Relaxed structures from a DFT study of gaseous SnMe(vinyl); name: methyl(vinyl)tin

They can include metastable forms and fragments. An ion may have rearranged or come apart. Learned potentials proposed many of the starting structures.

The neutral form of SnMe(vinyl) (3 C, 6 H and 1 Sn atoms, singlet), relaxed in ωB97X-D3(BJ):
10
pbc="F F F"
Sn -1.27 0.664 0.281
C -0.29 1.562 -1.443
H -0.129 0.794 -2.207
H -0.857 2.384 -1.881
H 0.698 1.93 -1.146
C 0.166 -1.65 1.63
C 0.289 -0.786 0.621
H 0.913 -2.41 1.857
H -0.703 -1.637 2.287
H 1.184 -0.851 0.001

The cation of SnMe(vinyl) (3 C, 6 H and 1 Sn atoms, charge +1, doublet), relaxed in ωB97X-D3(BJ):
10
pbc="F F F"
Sn -0.874 0.536 0.089
C -0.332 1.735 -1.591
H -0.199 1.051 -2.434
H -1.097 2.476 -1.808
H 0.618 2.214 -1.341
C 0.12 -1.748 1.768
C 0.423 -0.983 0.72
H 0.792 -2.536 2.097
H -0.795 -1.631 2.342
H 1.345 -1.114 0.158

The anion of SnMe(vinyl) (3 C, 6 H and 1 Sn atoms, charge -1, doublet), relaxed in ωB97X-D3(BJ):
10
pbc="F F F"
Sn -1.052 1.466 -0.663
C 0.922 0.696 -1.368
H 1.276 1.292 -2.216
H 1.671 0.752 -0.57
H 0.842 -0.349 -1.69
C -0.357 -1.001 1.249
C -1.224 -0.028 0.937
H -0.523 -1.707 2.067
H 0.569 -1.137 0.692
H -2.123 0.016 1.562
